Relaxed structures from a DFT study of interstitial H near the interface of Hf0.5Zr0.5O2/SiO2 on Si(001)

They can include metastable forms and reference structures, such as a clean host or a free molecule. Learned potentials proposed many of the starting structures, and made any amorphous part.

A periodic cell (H5Hf17O130Si122Zr16, charge -1), relaxed in r2SCAN:
290
Lattice="10.8885 0 0 0 10.8885 0 1.0861 -0.355 38.0228" pbc="T T T"
O 2.866 2.728 0.162
O 8.329 8.115 0.21
Si 4.047 3.853 0.287
Si 9.478 9.266 0.253
Si 1.603 1.729 0.42
Si 2.022 7.046 0.369
Si 4.121 9.39 0.43
Si 7.217 6.965 0.496
Si 7.526 1.797 0.563
Si 9.199 3.579 0.608
Si 0.258 8.146 1.541
Si 2.841 0.053 1.626
Si 8.502 0.02 1.713
Si 5.691 2.78 1.656
Si 3.043 5.463 1.724
Si 8.325 5.384 1.806
Si 5.651 8.192 1.751
Si 0.116 2.763 1.861
Si 4.288 1.38 2.988
Si 9.802 6.796 3.006
Si 1.543 9.529 3.008
Si 1.576 4.159 3.079
Si 4.355 6.804 3.138
Si 7.052 9.574 3.054
Si 9.796 1.295 3.202
Si 6.941 4.102 3.168
Si 5.646 0.028 4.397
Si 2.944 2.742 4.391
Si 2.926 8.19 4.401
Si 8.42 8.169 4.382
Si 8.363 2.707 4.456
Si 0.23 5.491 4.455
Si 5.659 5.468 4.547
Si 0.27 10.838 4.505
Si 1.62 1.374 5.806
Si 6.995 1.365 5.803
Si 4.266 4.085 5.822
Si 9.747 4.093 5.795
Si 1.582 6.848 5.802
Si 7.072 6.839 5.821
Si 4.3 9.545 5.782
Si 9.75 9.501 5.815
Si 8.377 0 7.139
Si 2.966 0.021 7.183
Si 0.228 2.73 7.156
Si 5.65 2.734 7.163
Si 2.924 5.476 7.16
Si 8.405 5.453 7.187
Si 0.22 8.163 7.188
Si 5.677 8.194 7.161
Si 9.731 1.363 8.508
Si 1.573 4.12 8.521
Si 7.011 4.087 8.53
Si 4.309 6.814 8.523
Si 1.584 9.533 8.529
Si 7.041 9.551 8.533
Si 4.326 1.386 8.552
Si 9.757 6.812 8.565
Si 5.709 0.034 9.899
Si 11.071 -0.019 9.869
Si 8.364 2.713 9.887
Si 2.964 2.789 9.872
Si 5.658 5.45 9.901
Si 11.109 5.448 9.919
Si 2.966 8.186 9.892
Si 8.381 8.18 9.912
Si 1.571 1.389 11.119
Si 9.698 4.089 11.24
Si 4.369 9.549 11.234
Si 7.041 1.368 11.326
Si 4.322 4.109 11.317
Si 1.597 6.825 11.255
Si 7.004 6.819 11.263
Si 9.72 9.536 11.311
Si 2.985 0.1 12.447
Si 11.073 2.664 12.49
Si 8.35 5.463 12.626
Si 11.125 8.171 12.629
Si 8.347 -0.028 12.739
Si 5.689 2.737 12.704
Si 2.962 5.516 12.656
Si 5.697 8.195 12.667
Si 1.529 4.046 13.787
Si 1.679 9.624 13.785
Si 4.295 1.324 13.988
Si 9.789 1.339 13.988
Si 9.756 6.799 13.989
Si 7.017 4.13 14.086
Si 4.26 6.938 14.074
Si 7.023 9.491 14.198
Si 2.652 2.538 15.144
Si 0.576 0.204 15.213
Si 10.919 5.153 15.174
Si 8.7 2.95 15.277
Si 5.854 5.8 15.349
Si 3.287 8.784 15.261
Si 5.111 10.405 15.287
Si 8.276 7.857 15.505
O 1.593 1.403 15.663
O 9.823 4.053 15.768
O 7.079 6.788 15.774
H 0.844 5.798 16.222
O 8.082 2.128 16.549
O 3.077 3.362 16.474
O 11.215 10.257 16.599
H 5.385 -0.057 16.688
O 2.493 8.649 16.715
O 5.119 5.51 16.77
O 8.947 8.094 16.985
O 5.859 3.161 17.549
Si 1.308 9.387 17.582
Si 7.356 2.627 17.925
Si 2.63 3.441 18.036
O 10.099 5.927 18.035
Si 5.234 4.561 18.067
O 1.196 4.15 18.167
Si 9.822 7.511 18.245
O 11.241 8.294 18.282
H 8.114 3.739 18.454
O 2.722 1.958 18.638
O 3.772 4.366 18.723
O 2.036 10.309 18.688
O 7.143 1.421 18.955
Si 10.871 4.834 19.005
O 6.204 5.215 19.186
Si 2.117 0.787 19.568
O 9.891 3.731 19.654
O 9.015 7.716 19.658
O 0.617 1.268 19.93
O 6.696 10.025 20.058
Si 7.475 0.561 20.275
O 9.1 0.442 20.357
O 11.274 5.596 20.374
Si 6.406 5.177 20.788
O 2.994 0.586 20.901
Si 10.378 1.131 21.053
Si 9.277 7.998 21.241
O 6.217 6.697 21.336
O 5.305 4.153 21.43
O 7.859 4.818 21.378
Hf 5.999 8.781 21.389
Zr 9.955 4.567 21.544
O 10.401 9.046 21.496
O 7.053 1.218 21.68
O 3.296 5.779 21.698
O 4.103 8.289 21.941
O 10.113 2.485 21.97
O 7.888 8.484 22.043
O 2.89 3.148 22.174
Si 3.92 4.377 22.213
O 9.517 6.652 22.174
O 1.534 7.704 22.204
O 10.966 0.316 22.345
Si 3.002 7.194 22.405
O 5.368 10.314 22.618
Hf 3.197 1.048 22.816
O 11.363 4.776 23.133
Zr 0.672 9.273 23.124
Zr 7.625 6.502 23.197
O 2.563 9.999 23.323
Hf 6.581 0.849 23.583
O 4.925 1.981 23.633
O 1.629 1.814 23.754
O 6.459 4.974 23.846
Hf 10.444 1.595 23.942
O 3.866 4.601 23.875
O 8.41 1.929 24.032
O 8.892 4.821 23.974
O 5.884 7.58 23.951
O 3.331 7.2 24.083
Zr 4.434 9.186 24.144
Hf 1.879 3.827 24.191
Zr 10.439 6.025 24.671
O 11.457 7.863 24.702
O 10.65 -0.228 24.77
O 8.667 7.38 24.751
O 6.267 10.117 24.912
Zr 7.559 3.609 25.021
Hf 5.063 5.949 24.996
O 3.749 0.332 25.108
O 11.019 3.081 25.293
O 1.394 5.484 25.462
O 6.593 1.653 25.599
Zr 4.566 2.23 25.801
O 2.719 3.022 25.956
O 5.617 4.039 25.973
Hf 2.136 7.312 26.025
O 3.719 8.748 26.069
O 6.679 6.304 26.358
O 3.769 6.031 26.536
O 8.648 9.719 26.533
O 9.807 6.012 26.601
Hf 8.322 7.55 26.75
Hf 10.546 10.434 26.795
Zr 6.858 10.628 26.782
O 1.477 0.781 26.916
O 1.282 9.12 26.913
Zr 3.046 10.465 26.942
O 8.008 3.739 26.953
O 9.944 1.461 27.102
Hf 0.937 2.719 27.175
O 4.723 0.871 27.415
O 6.521 8.803 27.619
Zr 6.497 4.91 27.904
O 1.87 6.849 28.079
O 9.972 7.919 28.073
O 7.304 1.113 28.245
O 10.402 3.919 28.242
Hf 8.885 2.505 28.433
O 2.241 3.757 28.385
O 4.905 3.622 28.465
Zr 3.351 5.47 28.52
O 8.04 6.153 28.564
Hf 9.972 5.87 28.76
O 5.209 6.391 28.906
O 2.789 9.679 28.936
O 10.614 10.332 28.916
Zr 11.71 8.511 29.028
Zr 5.619 1.855 29.254
O 0.918 1.86 29.435
Hf 5.786 8.315 29.438
O 7.291 3.452 29.463
O 5.417 10.453 29.731
O 3.735 1.482 29.966
O 11.059 6.931 30.189
O 9.255 1.869 30.339
Hf 2.365 2.948 30.264
O 2.922 5.087 30.44
O 7.386 8.179 30.452
Zr 10.886 0.482 30.645
Hf 3.608 10.339 30.579
O 9.545 4.656 30.805
O 4.426 8.451 30.969
O 0.922 9.356 30.963
O 5.843 2.505 31.328
Zr 7.922 3.243 31.461
O 1.979 0.85 31.689
O 1.055 3.678 31.713
Si 10.58 4.497 32.019
Si 7.715 8.41 32.013
O 3.498 3.355 32.157
O 7.092 4.953 32.161
Hf 11.166 7.856 32.196
O 2.4 7.212 32.332
O 9.177 7.861 32.294
O 9.888 0.106 32.383
O 7.467 9.963 32.377
Zr 2.516 5.173 32.53
Si 4.837 2.595 32.603
O 7.806 1.714 32.728
O 11.226 5.809 32.696
O 3.237 9.834 32.78
O 6.516 7.607 32.859
Si 8.409 0.249 33.005
O 4.284 1.118 33.017
O 4.747 5.949 33.043
Hf 4.072 7.95 33.014
Si 2.772 0.471 33.073
O 9.786 3.589 33.15
Si 6.393 5.953 33.182
O 5.444 3.327 33.936
O 11.215 8.703 34.005
O 1.949 0.771 34.403
O 2.441 5.211 34.507
O 8.25 0.061 34.633
O 7.202 5.839 34.601
Si 10.001 3.437 34.8
O 3.428 7.632 34.894
O 11.523 2.878 35.163
O 8.81 2.506 35.343
O 9.276 7.463 35.339
O 3.496 2.547 35.435
O 9.653 4.907 35.373
Si 10.774 8.137 35.437
Si 1.97 1.95 35.523
Si 5.122 2.808 35.459
Si 2.461 6.471 35.518
Si 7.821 1.248 35.639
O 6.211 1.586 35.621
Si 8.504 6.056 35.557
O 11.843 6.991 35.839
O 5.448 3.815 36.709
O 10.816 9.229 36.681
O 1.879 1.266 36.998
O 2.9 5.902 36.986
O 8.171 0.79 37.145
O 7.887 5.992 37.065
H 5.859 9.61 37.246
H 10.778 3.655 37.307
O 4.125 7.901 37.976

A periodic cell (H5Hf17O130Si122Zr16, charge -1), relaxed in r2SCAN:
290
Lattice="10.8885 0 0 0 10.8885 0 1.0861 -0.355 38.0228" pbc="T T T"
O 2.868 2.73 0.156
O 8.327 8.114 0.203
Si 9.477 9.265 0.249
Si 4.048 3.855 0.28
Si 1.607 1.728 0.414
Si 2.02 7.043 0.368
Si 4.119 9.387 0.415
Si 7.216 6.963 0.486
Si 7.526 1.794 0.558
Si 9.198 3.575 0.597
Si 0.256 8.144 1.532
Si 2.841 0.05 1.612
Si 5.69 2.779 1.645
Si 8.501 0.017 1.706
Si 3.044 5.461 1.718
Si 5.648 8.19 1.736
Si 0.115 2.761 1.85
Si 8.324 5.381 1.792
Si 4.286 1.378 2.972
Si 9.798 6.794 2.992
Si 1.541 9.527 2.993
Si 7.048 9.572 3.039
Si 1.574 4.157 3.066
Si 4.355 6.803 3.126
Si 9.795 1.293 3.191
Si 6.94 4.101 3.154
Si 5.642 0.025 4.379
Si 2.941 2.738 4.373
Si 8.36 2.704 4.438
Si 0.226 5.489 4.437
Si 2.923 8.188 4.384
Si 8.416 8.165 4.364
Si 5.658 5.465 4.531
Si 0.268 10.834 4.49
Si 1.617 1.371 5.786
Si 6.99 1.362 5.781
Si 4.261 4.081 5.801
Si 9.743 4.091 5.773
Si 1.577 6.845 5.782
Si 7.069 6.836 5.803
Si 4.295 9.543 5.761
Si 9.744 9.498 5.794
Si 8.37 -0.004 7.115
Si 0.223 2.727 7.131
Si 5.645 2.729 7.139
Si 2.918 5.471 7.136
Si 5.67 8.19 7.137
Si 2.96 0.018 7.16
Si 8.402 5.449 7.163
Si 0.212 8.158 7.164
Si 4.32 1.38 8.527
Si 9.724 1.362 8.478
Si 1.568 4.115 8.495
Si 7.006 4.084 8.5
Si 4.301 6.81 8.495
Si 9.75 6.808 8.541
Si 1.576 9.529 8.501
Si 7.033 9.547 8.507
Si 11.062 -0.021 9.833
Si 2.96 2.785 9.843
Si 5.696 0.023 9.874
Si 8.353 2.708 9.856
Si 5.654 5.447 9.866
Si 11.104 5.443 9.89
Si 2.955 8.18 9.862
Si 8.37 8.176 9.884
Si 1.567 1.379 11.08
Si 9.688 4.086 11.203
Si 1.59 6.821 11.227
Si 6.989 6.818 11.233
Si 4.354 9.536 11.208
Si 7.029 1.361 11.291
Si 4.321 4.109 11.281
Si 9.71 9.536 11.272
Si 2.968 0.086 12.416
Si 11.066 2.655 12.44
Si 2.972 5.52 12.62
Si 8.342 5.465 12.585
Si 5.674 8.179 12.648
Si 11.112 8.173 12.589
Si 8.329 -0.04 12.699
Si 5.679 2.732 12.666
Si 1.535 4.042 13.717
Si 1.666 9.607 13.761
Si 4.28 1.317 13.944
Si 9.78 1.326 13.928
Si 9.73 6.821 13.946
Si 7.012 4.127 14.036
Si 4.248 6.925 14.082
Si 6.997 9.485 14.162
Si 2.623 2.52 15.084
Si 10.943 5.185 15.075
Si 0.545 0.185 15.173
Si 8.72 2.964 15.193
Si 5.848 5.759 15.339
Si 3.27 8.792 15.259
Si 5.096 10.41 15.257
Si 8.233 7.858 15.475
O 1.561 1.39 15.597
O 9.85 4.077 15.652
O 7.057 6.769 15.773
H 0.863 5.813 16.141
O 3.046 3.312 16.431
O 8.149 2.174 16.498
O 11.18 10.265 16.572
H 5.382 -0.039 16.653
O 5.122 5.381 16.741
O 2.483 8.705 16.721
O 8.894 8.15 16.948
Si 1.263 9.405 17.577
O 6.382 3.439 17.89
O 10.031 5.962 17.905
Si 7.829 2.702 18.006
Si 2.537 3.384 17.977
O 1.014 3.991 18.021
Si 5.282 4.597 18.145
Si 9.77 7.534 18.192
O 11.207 8.273 18.23
O 9.134 3.598 18.382
O 2.599 1.919 18.616
O 3.773 4.227 18.643
Si 10.455 4.542 18.595
O 1.911 10.308 18.736
O 7.539 1.467 18.972
O 5.959 5.501 19.299
Si 1.996 0.795 19.614
O 8.982 7.725 19.615
O 11.422 1.307 20.032
O 6.642 10.107 20.022
O 10.707 4.817 20.153
Si 7.526 0.577 20.323
H 9.427 2.522 20.503
O 9.064 0.235 20.691
Si 6.352 5.174 20.842
O 2.933 0.599 20.909
Si 10.232 1.335 21.148
O 7.797 4.554 21.168
Si 9.219 7.984 21.215
Hf 6.006 8.804 21.332
O 5.244 4.141 21.461
O 6.325 6.662 21.505
O 10.414 8.933 21.513
O 6.946 1.316 21.639
O 3.252 5.761 21.71
Zr 9.747 4.4 21.788
O 4.154 8.237 21.947
O 7.871 8.55 22.039
O 9.354 6.578 22.073
O 2.803 3.149 22.218
Si 3.862 4.359 22.241
O 1.559 7.718 22.181
O 10.872 0.325 22.423
O 10.443 2.574 22.386
Si 3.009 7.189 22.418
O 5.43 10.266 22.604
Hf 3.147 1.039 22.828
Zr 0.661 9.296 23.106
O 11.36 4.927 23.158
Zr 7.606 6.594 23.316
O 2.595 9.977 23.309
Hf 6.58 0.865 23.543
O 4.888 1.952 23.619
O 1.663 1.75 23.902
O 3.834 4.577 23.9
O 8.883 4.844 23.948
O 6.468 4.981 23.852
O 8.418 1.903 24.031
Hf 10.469 1.488 24.123
O 3.345 7.185 24.092
O 5.889 7.585 24.076
Hf 1.807 3.812 24.186
Zr 4.448 9.182 24.152
Zr 10.467 6.04 24.722
O 11.503 7.833 24.697
O 8.724 7.436 24.801
O 10.711 10.5 24.836
O 6.275 10.136 24.903
Zr 7.546 3.593 25.04
Hf 5.046 5.915 25.014
O 3.758 0.304 25.13
O 11.013 3.127 25.326
O 1.406 5.471 25.519
O 6.577 1.672 25.573
Zr 4.539 2.221 25.77
O 2.713 3.042 25.979
O 5.615 4.024 25.985
Hf 2.154 7.305 26.039
O 3.728 8.744 26.08
O 6.717 6.272 26.364
O 3.791 6.033 26.568
O 9.801 6.002 26.646
O 8.631 9.723 26.57
Hf 8.324 7.559 26.799
Zr 6.834 10.625 26.773
O 1.472 0.77 26.934
O 1.301 9.098 26.949
Hf 10.541 10.377 26.852
O 9.938 1.434 27.04
O 8.021 3.725 26.955
Zr 3.047 10.457 26.953
Hf 0.965 2.72 27.194
O 4.723 0.886 27.415
O 6.513 8.791 27.617
Zr 6.515 4.909 27.924
O 1.888 6.84 28.108
O 9.988 7.936 28.085
O 7.304 1.109 28.23
O 10.406 3.897 28.256
Hf 8.9 2.47 28.419
O 2.252 3.755 28.411
O 4.916 3.642 28.499
Zr 3.372 5.464 28.544
O 8.052 6.153 28.599
Hf 9.984 5.852 28.774
O 5.23 6.39 28.924
O 2.804 9.673 28.957
O 10.629 10.325 28.955
Zr 0.851 8.494 29.055
Zr 5.624 1.857 29.246
O 0.927 1.853 29.445
Hf 5.794 8.316 29.447
O 7.318 3.436 29.454
O 5.43 10.452 29.731
O 3.747 1.479 29.972
O 11.067 6.919 30.202
O 9.263 1.851 30.333
Hf 2.375 2.94 30.281
O 7.402 8.187 30.45
O 2.931 5.082 30.462
Hf 3.627 10.339 30.591
Zr 10.903 0.478 30.668
O 9.56 4.645 30.811
O 4.44 8.449 30.98
O 0.94 9.345 30.987
O 5.854 2.503 31.323
Zr 7.936 3.233 31.454
O 1.997 0.845 31.698
O 1.064 3.665 31.73
Si 10.59 4.488 32.029
Si 7.725 8.406 32.013
O 3.508 3.345 32.169
O 7.1 4.944 32.151
Hf 11.175 7.845 32.208
O 2.409 7.203 32.344
O 9.185 7.854 32.3
O 9.897 0.105 32.399
O 7.475 9.957 32.381
Zr 2.526 5.164 32.541
Si 4.854 2.588 32.602
O 7.812 1.708 32.728
O 11.235 5.798 32.71
O 3.253 9.828 32.793
O 6.525 7.598 32.853
Si 8.413 0.245 33.01
O 4.304 1.109 33.018
O 4.757 5.94 33.047
Hf 4.082 7.942 33.022
Si 2.791 0.465 33.082
O 9.788 3.58 33.154
Si 6.404 5.943 33.174
O 5.458 3.322 33.935
O 11.224 8.702 34.011
O 1.961 0.766 34.405
O 2.449 5.203 34.519
O 8.248 0.056 34.636
O 7.215 5.829 34.592
Si 10.004 3.429 34.803
O 3.438 7.623 34.903
O 11.527 2.872 35.161
O 8.813 2.5 35.348
O 9.284 7.457 35.337
O 3.502 2.547 35.431
O 9.661 4.9 35.375
Si 10.78 8.134 35.438
Si 1.976 1.948 35.521
Si 5.127 2.807 35.456
Si 2.467 6.466 35.524
Si 7.821 1.243 35.641
O 6.212 1.583 35.627
Si 8.511 6.05 35.551
O 11.85 6.99 35.844
O 5.451 3.818 36.704
O 10.818 9.229 36.679
O 1.882 1.264 36.994
O 2.9 5.891 36.991
O 8.17 0.78 37.145
O 7.887 5.99 37.056
H 5.854 9.605 37.229
H 10.78 3.649 37.297
O 4.12 7.899 37.969

A periodic cell (H5Hf17O130Si122Zr16, charge +1), relaxed in HSE06:
290
Lattice="10.8885 0 0 0 10.8885 0 1.0861 -0.355 38.0228" pbc="T T T"
O 2.861 2.726 0.187
O 8.326 8.119 0.245
Si 4.037 3.851 0.296
Si 9.47 9.269 0.273
Si 1.599 1.728 0.428
Si 2.015 7.058 0.38
Si 4.114 9.399 0.443
Si 7.21 6.974 0.509
Si 7.516 1.803 0.583
Si 9.184 3.579 0.632
Si 2.833 0.059 1.637
Si 0.252 8.152 1.554
Si 8.492 0.022 1.724
Si 5.68 2.786 1.669
Si 3.034 5.466 1.725
Si 8.313 5.389 1.817
Si 5.642 8.197 1.758
Si 0.108 2.763 1.866
Si 4.279 1.385 2.992
Si 9.793 6.8 3.007
Si 1.533 9.536 3.014
Si 1.568 4.163 3.077
Si 4.347 6.806 3.137
Si 7.043 9.578 3.057
Si 9.789 1.297 3.205
Si 6.93 4.109 3.174
Si 5.638 0.033 4.393
Si 2.936 2.747 4.387
Si 8.356 2.712 4.448
Si 0.221 5.494 4.447
Si 2.92 8.194 4.394
Si 8.413 8.173 4.378
Si 5.648 5.474 4.548
Si 0.261 10.843 4.509
Si 1.614 1.382 5.799
Si 6.987 1.371 5.791
Si 4.256 4.088 5.815
Si 9.739 4.098 5.781
Si 7.065 6.844 5.814
Si 1.575 6.85 5.789
Si 4.292 9.549 5.77
Si 9.737 9.504 5.81
Si 8.363 0.007 7.127
Si 0.221 2.74 7.141
Si 5.646 2.739 7.148
Si 2.914 5.479 7.146
Si 5.668 8.2 7.146
Si 2.962 0.026 7.168
Si 8.399 5.455 7.17
Si 0.214 8.164 7.17
Si 4.322 1.391 8.533
Si 9.724 1.371 8.482
Si 1.565 4.129 8.507
Si 7.008 4.09 8.509
Si 4.302 6.816 8.498
Si 9.75 6.816 8.542
Si 1.577 9.537 8.503
Si 7.024 9.558 8.52
Si 11.065 -0.015 9.834
Si 2.96 2.794 9.845
Si 5.697 0.047 9.895
Si 8.363 2.716 9.861
Si 5.655 5.455 9.869
Si 11.094 5.457 9.903
Si 2.958 8.192 9.863
Si 8.376 8.188 9.879
Si 1.558 1.391 11.076
Si 9.696 4.085 11.216
Si 1.608 6.834 11.232
Si 7.002 6.828 11.219
Si 4.362 9.525 11.216
Si 7.056 1.368 11.306
Si 4.322 4.112 11.277
Si 9.708 9.555 11.27
Si 2.975 0.133 12.433
Si 11.08 2.663 12.461
Si 2.97 5.516 12.62
Si 8.346 5.476 12.575
Si 5.71 8.194 12.639
Si 11.07 8.175 12.607
Si 8.346 -0.041 12.729
Si 5.697 2.743 12.655
Si 1.835 9.447 13.65
Si 1.544 4.044 13.737
Si 4.326 1.329 13.95
Si 9.822 1.314 13.946
Si 7.005 4.155 14.018
Si 9.725 6.803 13.967
Si 4.274 6.934 14.027
Si 7.022 9.477 14.177
Si 2.662 2.52 15.076
Si 10.94 5.172 15.093
Si 8.695 2.981 15.183
Si 3.352 8.775 15.292
Si 5.139 10.423 15.267
Si 5.855 5.783 15.354
O 1.698 1.274 15.506
Si 8.249 7.854 15.497
O 9.84 4.066 15.658
O 7.06 6.783 15.793
Si 11.11 0.704 15.866
H 0.829 5.796 16.181
O 0.474 10.051 16.344
O 3.019 3.329 16.43
O 8.096 2.227 16.496
H 5.411 -0.034 16.666
O 5.103 5.417 16.74
O 2.591 8.562 16.739
H 10.56 1.434 17.023
O 8.926 8.127 16.966
Si 1.348 9.3 17.515
O 6.427 3.552 17.919
Si 7.818 2.731 18.019
Si 2.554 3.405 17.982
O 10.015 5.93 17.981
O 1.032 3.999 18.072
Si 5.285 4.665 18.16
Si 9.796 7.518 18.213
O 11.252 8.232 18.204
O 9.187 3.498 18.465
O 2.623 1.923 18.587
O 3.789 4.239 18.642
O 1.954 10.301 18.619
Si 10.465 4.512 18.652
O 7.447 1.506 18.97
O 5.92 5.588 19.318
Si 2.042 0.762 19.537
O 9.034 7.772 19.635
O 11.419 1.225 19.906
O 6.625 10.1 19.993
O 10.685 4.751 20.215
Si 7.5 0.563 20.278
O 9.092 0.263 20.464
Si 6.37 5.223 20.841
O 2.913 0.581 20.869
Si 10.358 1.025 21.087
O 7.815 4.571 21.096
Si 9.203 8.016 21.242
Hf 5.986 8.824 21.343
O 5.276 4.189 21.471
O 6.364 6.698 21.526
O 10.389 8.962 21.594
O 7.045 1.237 21.659
O 3.25 5.778 21.715
O 10.02 2.424 21.899
Zr 9.707 4.481 21.857
O 4.141 8.252 21.914
O 7.862 8.603 22.044
O 9.319 6.61 22.089
O 2.859 3.161 22.191
Si 3.887 4.386 22.239
O 1.553 7.706 22.198
O 11.001 0.289 22.378
Si 3.019 7.205 22.421
O 5.409 10.283 22.621
Hf 3.134 1.059 22.794
O 11.277 4.799 23.181
Zr 0.69 9.241 23.162
O 2.581 9.988 23.304
Zr 7.582 6.667 23.377
Hf 6.576 0.878 23.567
O 4.876 1.942 23.604
O 1.584 1.836 23.745
O 3.837 4.61 23.892
O 6.464 5.044 23.864
Hf 10.43 1.564 23.988
O 8.405 2.001 24.029
O 8.851 4.896 23.966
O 3.346 7.226 24.089
O 5.874 7.637 24.092
Hf 1.841 3.842 24.222
Zr 4.431 9.225 24.182
O 11.468 7.846 24.717
Zr 10.424 6.039 24.787
O 8.726 7.466 24.834
O 10.632 10.654 24.798
O 6.235 10.185 24.938
Hf 5.033 5.943 25.038
O 3.703 0.336 25.118
Zr 7.499 3.638 25.072
O 11 3.079 25.305
O 1.385 5.494 25.493
O 6.567 1.711 25.559
Zr 4.53 2.211 25.768
O 2.699 3.023 25.943
O 5.577 4.04 25.974
Hf 2.146 7.331 26.072
O 3.697 8.784 26.082
O 6.702 6.284 26.37
O 3.756 6.057 26.567
O 8.622 9.766 26.584
O 9.788 6.01 26.66
Zr 6.826 -0.241 26.815
Hf 8.302 7.594 26.845
Hf 10.531 10.454 26.848
O 1.462 0.791 26.927
O 1.267 9.133 26.936
O 7.981 3.761 26.967
Zr 3.019 10.483 26.977
O 9.938 1.482 27.121
Hf 0.926 2.729 27.218
O 4.705 0.905 27.393
O 6.527 8.813 27.626
Zr 6.496 4.94 27.95
O 1.892 6.883 28.109
O 9.961 7.927 28.105
O 7.268 1.157 28.229
O 10.385 3.933 28.265
O 2.246 3.772 28.392
Hf 8.871 2.519 28.458
O 4.912 3.674 28.509
Zr 3.353 5.483 28.562
O 8.022 6.185 28.602
Hf 9.955 5.875 28.824
O 5.204 6.414 28.911
O 10.613 10.339 28.935
O 2.768 9.713 28.954
Zr 11.707 8.524 29.056
Zr 5.604 1.899 29.265
O 0.911 1.877 29.44
O 7.294 3.476 29.479
Hf 5.779 8.342 29.465
O 5.403 10.471 29.696
O 3.738 1.51 29.965
O 11.065 6.944 30.197
O 9.247 1.877 30.341
Hf 2.354 2.968 30.284
O 2.9 5.1 30.448
O 7.381 8.222 30.465
Hf 3.613 10.369 30.592
Zr 10.881 0.495 30.661
O 9.55 4.664 30.831
O 4.427 8.488 30.979
O 0.895 9.368 30.969
O 5.847 2.512 31.331
Zr 7.918 3.256 31.486
O 1.97 0.862 31.683
O 1.061 3.695 31.736
Si 10.586 4.508 32.048
Si 7.721 8.429 32.027
O 3.508 3.386 32.148
O 7.088 4.951 32.184
Hf 11.168 7.871 32.226
O 2.41 7.221 32.343
O 9.182 7.873 32.287
O 9.887 0.129 32.377
O 7.476 9.976 32.403
Si 4.832 2.607 32.603
Zr 2.52 5.192 32.553
O 7.817 1.729 32.726
O 11.239 5.824 32.702
O 3.225 9.852 32.774
O 6.525 7.616 32.859
Si 8.416 0.267 33.019
O 4.266 1.13 32.988
Hf 4.073 7.968 33.037
Si 2.758 0.485 33.074
O 4.754 5.974 33.054
O 9.794 3.606 33.175
Si 6.399 5.967 33.197
O 5.431 3.321 33.943
O 11.2 8.717 34.025
O 1.938 0.791 34.398
O 2.447 5.242 34.512
O 8.264 0.085 34.642
O 7.207 5.859 34.611
Si 10.005 3.448 34.828
O 3.432 7.653 34.905
O 11.525 2.889 35.189
O 3.496 2.538 35.443
O 8.815 2.515 35.358
O 9.647 4.914 35.396
O 9.28 7.469 35.358
Si 1.968 1.952 35.537
Si 5.119 2.802 35.468
Si 2.465 6.495 35.531
Si 10.77 8.15 35.459
O 6.216 1.59 35.62
Si 8.503 6.067 35.575
Si 7.826 1.261 35.654
O 11.85 7.013 35.845
O 5.44 3.802 36.721
O 10.809 9.232 36.706
O 1.884 1.261 37.005
O 2.899 5.925 36.995
O 7.882 6.008 37.078
O 8.163 0.81 37.162
H 10.753 3.649 37.327
H 5.85 9.62 37.26
O 4.113 7.916 38.002
